Relaxed structures from a DFT study of Mo((CH3)3CN)2(N(CH3)2)N adsorbed on Mo/N-terminated β-Mo2N(001)

They can include metastable forms and reference structures, such as a clean host or a free molecule. Learned potentials proposed many of the starting structures, and made any amorphous part.

A slab (C10H24Mo109N58), relaxed in rev-vdW-DF2 with the first 108 atoms held:
201
Lattice="12.7318 0 0 0 12.7318 0 0 0 27.5" pbc="T T F"
Mo 2.132 0 6
Mo 6.376 0 6
Mo 10.62 0 6
Mo 2.132 4.244 6
Mo 6.376 4.244 6
Mo 10.62 4.244 6
Mo 2.132 8.488 6
Mo 6.376 8.488 6
Mo 10.62 8.488 6
N 0.01 0 6.094
N 4.254 0 6.094
N 8.498 0 6.094
N 0.01 4.244 6.094
N 4.254 4.244 6.094
N 8.498 4.244 6.094
N 0.01 8.488 6.094
N 4.254 8.488 6.094
N 8.498 8.488 6.094
Mo 0.01 2.122 6.189
Mo 4.254 2.122 6.189
Mo 8.498 2.122 6.189
Mo 0.01 6.366 6.189
Mo 4.254 6.366 6.189
Mo 8.498 6.366 6.189
Mo 0.01 10.61 6.189
Mo 4.254 10.61 6.189
Mo 8.498 10.61 6.189
Mo 2.132 2.122 7.997
Mo 6.376 2.122 7.997
Mo 10.62 2.122 7.997
Mo 2.132 6.366 7.997
Mo 6.376 6.366 7.997
Mo 10.62 6.366 7.997
Mo 2.132 10.61 7.997
Mo 6.376 10.61 7.997
Mo 10.62 10.61 7.997
N 2.132 0 8.091
N 6.376 0 8.091
N 10.62 0 8.091
N 2.132 4.244 8.091
N 6.376 4.244 8.091
N 10.62 4.244 8.091
N 2.132 8.488 8.091
N 6.376 8.488 8.091
N 10.62 8.488 8.091
Mo 0.01 0 8.185
Mo 4.254 0 8.185
Mo 8.498 0 8.185
Mo 0.01 4.244 8.185
Mo 4.254 4.244 8.185
Mo 8.498 4.244 8.185
Mo 0.01 8.488 8.185
Mo 4.254 8.488 8.185
Mo 8.498 8.488 8.185
Mo 0.01 2.122 9.993
Mo 4.254 2.122 9.993
Mo 8.498 2.122 9.993
Mo 0.01 6.366 9.993
Mo 4.254 6.366 9.993
Mo 8.498 6.366 9.993
Mo 0.01 10.61 9.993
Mo 4.254 10.61 9.993
Mo 8.498 10.61 9.993
N 2.132 2.122 10.088
N 6.376 2.122 10.088
N 10.62 2.122 10.088
N 2.132 6.366 10.088
N 6.376 6.366 10.088
N 10.62 6.366 10.088
N 2.132 10.61 10.088
N 6.376 10.61 10.088
N 10.62 10.61 10.088
Mo 2.132 0 10.182
Mo 6.376 0 10.182
Mo 10.62 0 10.182
Mo 2.132 4.244 10.182
Mo 6.376 4.244 10.182
Mo 10.62 4.244 10.182
Mo 2.132 8.488 10.182
Mo 6.376 8.488 10.182
Mo 10.62 8.488 10.182
Mo 0.01 0 11.99
Mo 4.254 0 11.99
Mo 8.498 0 11.99
Mo 0.01 4.244 11.99
Mo 4.254 4.244 11.99
Mo 8.498 4.244 11.99
Mo 0.01 8.488 11.99
Mo 4.254 8.488 11.99
Mo 8.498 8.488 11.99
N 0.01 2.122 12.084
N 4.254 2.122 12.084
N 8.498 2.122 12.084
N 0.01 6.366 12.084
N 4.254 6.366 12.084
N 8.498 6.366 12.084
N 0.01 10.61 12.084
N 4.254 10.61 12.084
N 8.498 10.61 12.084
Mo 2.132 2.122 12.178
Mo 6.376 2.122 12.178
Mo 10.62 2.122 12.178
Mo 2.132 6.366 12.178
Mo 6.376 6.366 12.178
Mo 10.62 6.366 12.178
Mo 2.132 10.61 12.178
Mo 6.376 10.61 12.178
Mo 10.62 10.61 12.178
N 4.253 -0.001 14.025
N 4.255 4.241 14.045
N 0.002 8.497 14.038
N 4.254 8.485 14.045
Mo 6.366 8.487 14.04
N 8.497 8.493 14.039
N 0.013 12.728 14.045
N 8.492 12.725 14.048
Mo 2.162 0.044 14.087
Mo 6.344 0.003 14.102
N 0.013 4.246 14.057
N 8.498 4.242 14.062
Mo 10.617 4.247 14.143
Mo 2.144 8.446 14.052
Mo 2.128 4.249 14.153
Mo 6.382 4.244 14.155
Mo 10.601 8.502 14.16
Mo 4.298 10.597 14.243
Mo 12.652 10.615 14.226
Mo 10.611 12.721 14.155
Mo 0.048 2.125 14.256
Mo 4.241 2.126 14.265
Mo 8.474 2.121 14.264
Mo 0.031 6.367 14.252
Mo 4.246 6.365 14.26
Mo 8.481 6.368 14.265
Mo 8.539 10.611 14.254
Mo 6.386 6.37 15.949
Mo 8.545 0.02 16.049
Mo 12.708 0.029 16.038
Mo 2.122 2.137 15.976
Mo 6.392 2.126 15.961
Mo 10.629 2.138 15.957
Mo 4.268 4.239 16.026
Mo 2.143 6.365 15.974
Mo 10.634 6.355 15.959
Mo 12.71 8.476 16.026
Mo 10.669 10.619 15.959
Mo 8.484 4.249 16.058
Mo 12.729 4.242 16.05
N 6.417 8.435 16.146
Mo 8.554 8.481 16.061
Mo 6.364 10.603 16.141
Mo 4.222 12.632 16.144
N 2.086 0.062 16.216
N 6.4 0.059 16.198
N 2.087 8.46 16.172
Mo 4.23 8.576 16.208
N 10.63 0.008 16.343
N 2.131 4.243 16.311
N 6.373 4.247 16.331
N 10.612 4.247 16.301
N 10.645 8.491 16.341
Mo 2.158 10.616 16.422
H 2.899 6.11 18.03
H 8.907 9.284 18.049
Mo 4.41 10.532 18.082
H 8.882 11.658 18.124
N 4.198 8.567 18.176
N 2.315 10.6 18.171
N 6.363 10.61 18.183
N 4.213 0.027 18.32
H 6.294 0.387 18.498
H 1.746 7.461 18.521
H 7.471 8.291 18.638
H 2.11 0.035 18.66
H 2.897 1.659 18.688
H 5.258 1.838 18.722
H 5.267 6.161 18.677
C 2.579 6.817 18.838
C 5.351 0.747 18.915
C 8.177 9.099 18.878
C 3.009 0.583 18.956
C 8.445 11.577 19.144
C 7.433 10.419 19.168
C 3.798 7.662 19.253
H 7.991 12.533 19.432
C 4.971 6.724 19.582
H 2.228 6.177 19.663
H 8.802 8.778 19.727
H 9.292 11.379 19.822
H 5.844 7.291 19.935
H 5.369 0.613 20.014
H 3.1 0.532 20.058
H 2.508 9.089 20.277
H 4.688 5.997 20.361
C 3.392 8.474 20.498
C 6.824 10.334 20.578
H 6.211 9.429 20.677
H 4.207 9.143 20.816
H 6.192 11.213 20.776
H 3.163 7.804 21.341
H 7.612 10.297 21.346

A slab (C10H24Mo109N58), relaxed in rev-vdW-DF2 with the first 108 atoms held:
201
Lattice="12.7318 0 0 0 12.7318 0 0 0 27.5" pbc="T T F"
Mo 2.132 0 6
Mo 6.376 0 6
Mo 10.62 0 6
Mo 2.132 4.244 6
Mo 6.376 4.244 6
Mo 10.62 4.244 6
Mo 2.132 8.488 6
Mo 6.376 8.488 6
Mo 10.62 8.488 6
N 0.01 0 6.094
N 4.254 0 6.094
N 8.498 0 6.094
N 0.01 4.244 6.094
N 4.254 4.244 6.094
N 8.498 4.244 6.094
N 0.01 8.488 6.094
N 4.254 8.488 6.094
N 8.498 8.488 6.094
Mo 0.01 2.122 6.189
Mo 4.254 2.122 6.189
Mo 8.498 2.122 6.189
Mo 0.01 6.366 6.189
Mo 4.254 6.366 6.189
Mo 8.498 6.366 6.189
Mo 0.01 10.61 6.189
Mo 4.254 10.61 6.189
Mo 8.498 10.61 6.189
Mo 2.132 2.122 7.997
Mo 6.376 2.122 7.997
Mo 10.62 2.122 7.997
Mo 2.132 6.366 7.997
Mo 6.376 6.366 7.997
Mo 10.62 6.366 7.997
Mo 2.132 10.61 7.997
Mo 6.376 10.61 7.997
Mo 10.62 10.61 7.997
N 2.132 0 8.091
N 6.376 0 8.091
N 10.62 0 8.091
N 2.132 4.244 8.091
N 6.376 4.244 8.091
N 10.62 4.244 8.091
N 2.132 8.488 8.091
N 6.376 8.488 8.091
N 10.62 8.488 8.091
Mo 0.01 0 8.185
Mo 4.254 0 8.185
Mo 8.498 0 8.185
Mo 0.01 4.244 8.185
Mo 4.254 4.244 8.185
Mo 8.498 4.244 8.185
Mo 0.01 8.488 8.185
Mo 4.254 8.488 8.185
Mo 8.498 8.488 8.185
Mo 0.01 2.122 9.993
Mo 4.254 2.122 9.993
Mo 8.498 2.122 9.993
Mo 0.01 6.366 9.993
Mo 4.254 6.366 9.993
Mo 8.498 6.366 9.993
Mo 0.01 10.61 9.993
Mo 4.254 10.61 9.993
Mo 8.498 10.61 9.993
N 2.132 2.122 10.088
N 6.376 2.122 10.088
N 10.62 2.122 10.088
N 2.132 6.366 10.088
N 6.376 6.366 10.088
N 10.62 6.366 10.088
N 2.132 10.61 10.088
N 6.376 10.61 10.088
N 10.62 10.61 10.088
Mo 2.132 0 10.182
Mo 6.376 0 10.182
Mo 10.62 0 10.182
Mo 2.132 4.244 10.182
Mo 6.376 4.244 10.182
Mo 10.62 4.244 10.182
Mo 2.132 8.488 10.182
Mo 6.376 8.488 10.182
Mo 10.62 8.488 10.182
Mo 0.01 0 11.99
Mo 4.254 0 11.99
Mo 8.498 0 11.99
Mo 0.01 4.244 11.99
Mo 4.254 4.244 11.99
Mo 8.498 4.244 11.99
Mo 0.01 8.488 11.99
Mo 4.254 8.488 11.99
Mo 8.498 8.488 11.99
N 0.01 2.122 12.084
N 4.254 2.122 12.084
N 8.498 2.122 12.084
N 0.01 6.366 12.084
N 4.254 6.366 12.084
N 8.498 6.366 12.084
N 0.01 10.61 12.084
N 4.254 10.61 12.084
N 8.498 10.61 12.084
Mo 2.132 2.122 12.178
Mo 6.376 2.122 12.178
Mo 10.62 2.122 12.178
Mo 2.132 6.366 12.178
Mo 6.376 6.366 12.178
Mo 10.62 6.366 12.178
Mo 2.132 10.61 12.178
Mo 6.376 10.61 12.178
Mo 10.62 10.61 12.178
N 0.017 0.001 14.048
Mo 10.635 0.006 14.049
N 0.012 4.244 14.043
N 0.017 8.488 14.048
N 4.264 8.492 14.041
N 8.499 8.495 14.043
Mo 10.635 8.482 14.05
N 4.264 12.727 14.041
N 8.499 12.725 14.043
Mo 2.122 0.04 14.058
N 4.251 4.244 14.059
Mo 6.378 4.244 14.142
N 8.498 4.244 14.061
Mo 2.122 8.447 14.058
Mo 2.137 4.244 14.161
Mo 10.614 4.244 14.151
Mo 6.388 8.498 14.16
Mo 4.339 10.61 14.234
Mo 12.712 10.61 14.247
Mo 6.388 12.722 14.16
Mo 0.02 2.12 14.26
Mo 4.228 2.124 14.255
Mo 8.513 2.122 14.261
Mo 0.02 6.368 14.26
Mo 4.228 6.364 14.256
Mo 8.513 6.366 14.261
Mo 8.443 10.61 14.25
Mo 10.607 2.115 15.946
Mo 10.608 6.374 15.946
Mo 4.29 0.023 16.033
Mo 8.436 0.025 16.047
Mo 2.132 2.124 15.974
Mo 6.369 2.137 15.96
Mo 12.729 4.244 16.021
Mo 2.131 6.364 15.974
Mo 6.369 6.351 15.96
Mo 4.29 8.465 16.033
Mo 8.436 8.463 16.047
Mo 6.348 10.61 15.969
Mo 10.64 10.61 16.049
N 10.574 0.031 16.138
Mo 4.258 4.244 16.053
Mo 8.51 4.244 16.057
N 10.573 8.457 16.139
N 2.173 0.047 16.184
N 2.173 8.44 16.185
Mo 0.021 8.572 16.215
Mo 0.021 12.649 16.215
N 2.127 4.244 16.323
N 6.38 4.244 16.301
N 10.623 4.244 16.319
Mo 2.098 10.61 16.306
N 6.358 0.002 16.355
N 6.358 8.486 16.355
Mo 12.727 10.61 18.045
N 1.957 10.611 18.114
H 1.679 2.122 18.216
H 1.663 6.359 18.214
N 12.719 8.606 18.186
N 12.721 12.616 18.186
N 10.468 10.613 18.252
H 11.958 2.461 18.443
H 11.938 6.035 18.441
H 8.721 9.389 18.397
H 8.723 11.842 18.391
H 10.308 8.522 18.505
H 10.313 12.705 18.502
H 2.457 0.598 18.824
H 2.451 7.876 18.826
C 9.778 9.436 18.781
C 9.78 11.793 18.777
C 1.727 1.385 19.055
C 1.715 7.093 19.055
C 0.328 0.786 19.289
C 0.321 7.701 19.288
C 12.039 1.93 19.411
C 12.025 6.564 19.41
H 11.043 1.56 19.692
H 11.031 6.939 19.694
H 2.071 1.957 19.931
H 2.055 6.517 19.93
H 9.695 9.486 19.884
H 9.693 11.744 19.881
H 12.361 2.659 20.172
H 12.342 5.83 20.169
H 1.138 11.932 20.548
C 0.356 8.512 20.598
H 1.149 9.274 20.55
C 0.357 12.707 20.599
H 12.12 9.014 20.761
H 12.115 12.221 20.767
H 0.569 0.623 21.463
H 0.552 7.862 21.464

A slab (C10H24Mo109N58), relaxed in rev-vdW-DF2 with the first 108 atoms held:
201
Lattice="12.7318 0 0 0 12.7318 0 0 0 27.5" pbc="T T F"
Mo 2.132 0 6
Mo 6.376 0 6
Mo 10.62 0 6
Mo 2.132 4.244 6
Mo 6.376 4.244 6
Mo 10.62 4.244 6
Mo 2.132 8.488 6
Mo 6.376 8.488 6
Mo 10.62 8.488 6
N 0.01 0 6.094
N 4.254 0 6.094
N 8.498 0 6.094
N 0.01 4.244 6.094
N 4.254 4.244 6.094
N 8.498 4.244 6.094
N 0.01 8.488 6.094
N 4.254 8.488 6.094
N 8.498 8.488 6.094
Mo 0.01 2.122 6.189
Mo 4.254 2.122 6.189
Mo 8.498 2.122 6.189
Mo 0.01 6.366 6.189
Mo 4.254 6.366 6.189
Mo 8.498 6.366 6.189
Mo 0.01 10.61 6.189
Mo 4.254 10.61 6.189
Mo 8.498 10.61 6.189
Mo 2.132 2.122 7.997
Mo 6.376 2.122 7.997
Mo 10.62 2.122 7.997
Mo 2.132 6.366 7.997
Mo 6.376 6.366 7.997
Mo 10.62 6.366 7.997
Mo 2.132 10.61 7.997
Mo 6.376 10.61 7.997
Mo 10.62 10.61 7.997
N 2.132 0 8.091
N 6.376 0 8.091
N 10.62 0 8.091
N 2.132 4.244 8.091
N 6.376 4.244 8.091
N 10.62 4.244 8.091
N 2.132 8.488 8.091
N 6.376 8.488 8.091
N 10.62 8.488 8.091
Mo 0.01 0 8.185
Mo 4.254 0 8.185
Mo 8.498 0 8.185
Mo 0.01 4.244 8.185
Mo 4.254 4.244 8.185
Mo 8.498 4.244 8.185
Mo 0.01 8.488 8.185
Mo 4.254 8.488 8.185
Mo 8.498 8.488 8.185
Mo 0.01 2.122 9.993
Mo 4.254 2.122 9.993
Mo 8.498 2.122 9.993
Mo 0.01 6.366 9.993
Mo 4.254 6.366 9.993
Mo 8.498 6.366 9.993
Mo 0.01 10.61 9.993
Mo 4.254 10.61 9.993
Mo 8.498 10.61 9.993
N 2.132 2.122 10.088
N 6.376 2.122 10.088
N 10.62 2.122 10.088
N 2.132 6.366 10.088
N 6.376 6.366 10.088
N 10.62 6.366 10.088
N 2.132 10.61 10.088
N 6.376 10.61 10.088
N 10.62 10.61 10.088
Mo 2.132 0 10.182
Mo 6.376 0 10.182
Mo 10.62 0 10.182
Mo 2.132 4.244 10.182
Mo 6.376 4.244 10.182
Mo 10.62 4.244 10.182
Mo 2.132 8.488 10.182
Mo 6.376 8.488 10.182
Mo 10.62 8.488 10.182
Mo 0.01 0 11.99
Mo 4.254 0 11.99
Mo 8.498 0 11.99
Mo 0.01 4.244 11.99
Mo 4.254 4.244 11.99
Mo 8.498 4.244 11.99
Mo 0.01 8.488 11.99
Mo 4.254 8.488 11.99
Mo 8.498 8.488 11.99
N 0.01 2.122 12.084
N 4.254 2.122 12.084
N 8.498 2.122 12.084
N 0.01 6.366 12.084
N 4.254 6.366 12.084
N 8.498 6.366 12.084
N 0.01 10.61 12.084
N 4.254 10.61 12.084
N 8.498 10.61 12.084
Mo 2.132 2.122 12.178
Mo 6.376 2.122 12.178
Mo 10.62 2.122 12.178
Mo 2.132 6.366 12.178
Mo 6.376 6.366 12.178
Mo 10.62 6.366 12.178
Mo 2.132 10.61 12.178
Mo 6.376 10.61 12.178
Mo 10.62 10.61 12.178
Mo 2.137 0.004 14.005
Mo 6.371 0.004 14.006
N 4.254 4.245 14.045
N 4.254 8.485 14.021
N 0.004 12.723 14.041
N 8.503 12.723 14.041
N 4.254 0.003 14.061
N 0.011 4.246 14.057
N 8.497 4.246 14.057
Mo 10.62 4.245 14.142
N 0.015 8.494 14.051
Mo 2.166 8.463 14.098
Mo 6.342 8.462 14.098
N 8.493 8.494 14.051
Mo 2.129 4.246 14.15
Mo 6.379 4.246 14.15
Mo 10.62 8.505 14.164
Mo 10.62 12.721 14.185
Mo 0.018 2.12 14.257
Mo 4.254 2.099 14.254
Mo 8.49 2.12 14.257
Mo 4.254 6.346 14.257
Mo 0.039 6.367 14.26
Mo 8.469 6.367 14.26
Mo 4.254 10.638 14.257
Mo 8.544 10.609 14.251
Mo 12.696 10.609 14.251
Mo 2.117 2.116 15.931
Mo 6.391 2.116 15.931
Mo 10.62 2.143 15.966
Mo 4.254 4.217 16.028
Mo 2.12 6.348 15.965
Mo 6.388 6.348 15.966
Mo 10.62 6.356 15.956
Mo 8.534 8.471 16.044
Mo 12.705 8.471 16.044
Mo 10.62 10.597 15.96
N 2.093 0.037 16.121
N 6.415 0.037 16.121
Mo 8.537 0.019 16.059
Mo 12.702 0.019 16.059
Mo 0.016 4.236 16.052
Mo 8.491 4.236 16.052
Mo 4.254 8.571 16.125
N 2.099 8.421 16.198
N 6.409 8.421 16.198
Mo 2.169 10.629 16.162
Mo 6.339 10.629 16.162
N 10.62 0.006 16.345
N 2.136 4.223 16.323
N 6.372 4.223 16.323
N 10.62 4.248 16.296
N 10.62 8.483 16.355
Mo 4.254 12.729 16.361
Mo 4.254 10.585 18.026
N 4.254 12.609 18.138
N 2.266 10.632 18.161
N 6.242 10.632 18.162
H 8.641 12.164 18.162
H 12.6 12.167 18.162
N 4.254 8.348 18.299
H 2.16 8.178 18.537
H 6.347 8.178 18.538
H 8.786 9.75 18.485
H 12.453 9.753 18.483
H 1.395 0.362 18.618
H 7.116 0.362 18.617
H 3.047 6.61 18.565
H 5.46 6.61 18.566
C 3.077 7.686 18.868
C 5.43 7.686 18.869
C 0.661 12.343 18.937
C 7.849 12.342 18.936
C 1.342 10.994 19.242
C 7.166 10.995 19.242
C 0.254 9.925 19.439
C 8.253 9.924 19.441
H 0.676 8.973 19.787
H 7.829 8.973 19.79
H 0.113 12.728 19.811
H 8.398 12.727 19.811
H 3.113 7.702 19.975
H 5.393 7.702 19.976
H 8.997 10.26 20.181
H 12.242 10.261 20.179
H 2.881 11.969 20.44
H 5.628 11.972 20.439
C 2.157 11.147 20.541
C 6.35 11.149 20.541
H 2.704 10.214 20.754
H 5.803 10.216 20.754
H 1.501 11.358 21.399
H 7.006 11.361 21.399

A slab (C10H24Mo109N58), relaxed in rev-vdW-DF2 with the first 108 atoms held:
201
Lattice="12.7318 0 0 0 12.7318 0 0 0 27.5" pbc="T T F"
Mo 2.132 0 6
Mo 6.376 0 6
Mo 10.62 0 6
Mo 2.132 4.244 6
Mo 6.376 4.244 6
Mo 10.62 4.244 6
Mo 2.132 8.488 6
Mo 6.376 8.488 6
Mo 10.62 8.488 6
N 0.01 0 6.094
N 4.254 0 6.094
N 8.498 0 6.094
N 0.01 4.244 6.094
N 4.254 4.244 6.094
N 8.498 4.244 6.094
N 0.01 8.488 6.094
N 4.254 8.488 6.094
N 8.498 8.488 6.094
Mo 0.01 2.122 6.189
Mo 4.254 2.122 6.189
Mo 8.498 2.122 6.189
Mo 0.01 6.366 6.189
Mo 4.254 6.366 6.189
Mo 8.498 6.366 6.189
Mo 0.01 10.61 6.189
Mo 4.254 10.61 6.189
Mo 8.498 10.61 6.189
Mo 2.132 2.122 7.997
Mo 6.376 2.122 7.997
Mo 10.62 2.122 7.997
Mo 2.132 6.366 7.997
Mo 6.376 6.366 7.997
Mo 10.62 6.366 7.997
Mo 2.132 10.61 7.997
Mo 6.376 10.61 7.997
Mo 10.62 10.61 7.997
N 2.132 0 8.091
N 6.376 0 8.091
N 10.62 0 8.091
N 2.132 4.244 8.091
N 6.376 4.244 8.091
N 10.62 4.244 8.091
N 2.132 8.488 8.091
N 6.376 8.488 8.091
N 10.62 8.488 8.091
Mo 0.01 0 8.185
Mo 4.254 0 8.185
Mo 8.498 0 8.185
Mo 0.01 4.244 8.185
Mo 4.254 4.244 8.185
Mo 8.498 4.244 8.185
Mo 0.01 8.488 8.185
Mo 4.254 8.488 8.185
Mo 8.498 8.488 8.185
Mo 0.01 2.122 9.993
Mo 4.254 2.122 9.993
Mo 8.498 2.122 9.993
Mo 0.01 6.366 9.993
Mo 4.254 6.366 9.993
Mo 8.498 6.366 9.993
Mo 0.01 10.61 9.993
Mo 4.254 10.61 9.993
Mo 8.498 10.61 9.993
N 2.132 2.122 10.088
N 6.376 2.122 10.088
N 10.62 2.122 10.088
N 2.132 6.366 10.088
N 6.376 6.366 10.088
N 10.62 6.366 10.088
N 2.132 10.61 10.088
N 6.376 10.61 10.088
N 10.62 10.61 10.088
Mo 2.132 0 10.182
Mo 6.376 0 10.182
Mo 10.62 0 10.182
Mo 2.132 4.244 10.182
Mo 6.376 4.244 10.182
Mo 10.62 4.244 10.182
Mo 2.132 8.488 10.182
Mo 6.376 8.488 10.182
Mo 10.62 8.488 10.182
Mo 0.01 0 11.99
Mo 4.254 0 11.99
Mo 8.498 0 11.99
Mo 0.01 4.244 11.99
Mo 4.254 4.244 11.99
Mo 8.498 4.244 11.99
Mo 0.01 8.488 11.99
Mo 4.254 8.488 11.99
Mo 8.498 8.488 11.99
N 0.01 2.122 12.084
N 4.254 2.122 12.084
N 8.498 2.122 12.084
N 0.01 6.366 12.084
N 4.254 6.366 12.084
N 8.498 6.366 12.084
N 0.01 10.61 12.084
N 4.254 10.61 12.084
N 8.498 10.61 12.084
Mo 2.132 2.122 12.178
Mo 6.376 2.122 12.178
Mo 10.62 2.122 12.178
Mo 2.132 6.366 12.178
Mo 6.376 6.366 12.178
Mo 10.62 6.366 12.178
Mo 2.132 10.61 12.178
Mo 6.376 10.61 12.178
Mo 10.62 10.61 12.178
N 0.01 8.492 14.035
N 0.006 12.728 14.047
N 4.265 0.007 14.062
Mo 10.586 0.009 14.13
N 0.009 4.244 14.057
Mo 2.129 4.241 14.143
N 4.258 4.249 14.057
N 8.499 4.226 14.055
Mo 10.618 4.245 14.149
N 8.508 8.421 14.058
N 4.251 8.487 14.056
Mo 10.623 8.469 14.052
Mo 8.419 10.506 14.122
N 8.505 12.681 14.085
Mo 2.128 0.013 14.155
Mo 6.378 4.263 14.159
Mo 2.116 8.483 14.155
Mo 6.39 8.483 14.15
Mo 0.071 10.607 14.235
Mo 6.424 12.72 14.181
Mo 0.01 2.115 14.261
Mo 4.239 2.123 14.252
Mo 8.509 2.104 14.264
Mo 8.502 6.35 14.279
Mo 0.003 6.368 14.264
Mo 4.264 6.365 14.259
Mo 4.242 10.614 14.252
Mo 2.137 2.128 15.973
Mo 6.373 2.131 15.993
Mo 10.638 2.121 15.982
Mo 8.501 4.206 16.044
Mo 2.152 6.349 15.969
Mo 6.406 6.355 16.004
Mo 10.612 6.364 15.967
Mo 2.174 10.617 15.952
Mo 0.021 12.699 16.044
Mo 0 4.249 16.051
Mo 4.227 4.234 16.051
Mo 0.068 8.509 16.057
Mo 4.231 8.502 16.052
Mo 6.287 10.621 16.051
Mo 4.219 12.73 16.059
N 10.636 0.066 16.238
N 10.674 8.403 16.152
Mo 8.403 8.537 16.231
Mo 10.73 10.595 16.159
N 8.462 10.776 16.217
N 6.281 0.04 16.329
Mo 8.406 0.223 16.257
N 2.114 4.241 16.309
N 6.362 4.234 16.313
N 10.614 4.234 16.323
N 2.157 8.484 16.324
N 6.296 8.465 16.277
N 2.119 12.73 16.33
H 7.084 6.187 18.146
H 0.579 9.2 18.089
Mo 8.956 10.476 18.107
N 10.859 10.563 18.208
N 8.403 8.627 18.284
H 0.624 11.602 18.32
N 8.451 12.614 18.461
H 10.432 0.607 18.666
H 5.944 7.519 18.668
H 11.895 8.2 18.703
H 9.455 6.216 18.776
H 6.407 12.094 18.755
C 12.604 9.01 18.934
C 6.787 6.882 18.971
H 6.806 1.058 19.145
C 7.179 0.014 19.192
C 9.46 0.689 19.168
H 9.152 1.752 19.178
C 11.863 10.319 19.251
C 0.118 11.493 19.3
C 8.011 7.725 19.37
H 12.336 12.434 19.543
C 9.179 6.777 19.687
H 6.461 6.235 19.801
H 0.516 8.679 19.765
H 10.065 7.331 20.028
H 0.903 11.319 20.054
H 9.571 0.353 20.219
H 7.315 12.476 20.257
H 6.752 9.192 20.369
H 8.899 6.051 20.466
C 7.624 8.561 20.603
H 10.517 9.306 20.633
C 11.171 10.189 20.616
H 10.568 11.086 20.829
H 8.453 9.214 20.917
H 11.91 10.078 21.423
H 7.367 7.916 21.457
